Relaxed crystal structures

MnFe3Ge6 (P-4c2), relaxed in r2SCAN:
{"group": "P-4c2", "cell": {"a": 5.618, "c": 9.125}, "sites": [["Fe", "2b", 0.5, 0.5, 0.25], ["Mn", "2c", 0, 0, 0], ["Fe", "4i", 0, 0.5, 0.1227], ["Ge", "4f", 0.1784, 0.1784, 0.75], ["Ge", "8j", 0.3462, 0.2185, 0.0873]]}

Fe5Ge6Te6 (P-3m1), relaxed in r2SCAN:
{"group": "P-3m1", "cell": {"a": 4.057, "c": 27.279}, "sites": [["Fe", "1a", 0, 0, 0], ["Fe", "2d", "1/3", "2/3", 0.0517], ["Ge", "2d", "2/3", "1/3", 0.0432], ["Fe", "2c", 0, 0, 0.0912], ["Te", "2d", "1/3", "2/3", 0.1453], ["Ge", "2d", "2/3", "1/3", 0.2352], ["Te", "2c", 0, 0, 0.29], ["Ge", "2d", "1/3", "2/3", 0.381], ["Te", "2d", "2/3", "1/3", 0.4347]]}

Fe6Ge16Si3 (R-3m), relaxed in r2SCAN:
{"group": "R-3m", "cell": {"a": 4.002, "c": 100.956}, "sites": [["Si", "3a", 0, 0, 0], ["Fe", "6c", 0, 0, 0.3409], ["Fe", "6c", 0, 0, 0.6825], ["Fe", "6c", 0, 0, 0.026], ["Si", "6c", 0, 0, 0.3635], ["Ge", "6c", 0, 0, 0.7075], ["Ge", "6c", 0, 0, 0.7318], ["Ge", "6c", 0, 0, 0.0732], ["Ge", "6c", 0, 0, 0.0976], ["Ge", "6c", 0, 0, 0.4391], ["Ge", "6c", 0, 0, 0.4634], ["Ge", "6c", 0, 0, 0.8049], ["Ge", "6c", 0, 0, 0.8293]]}
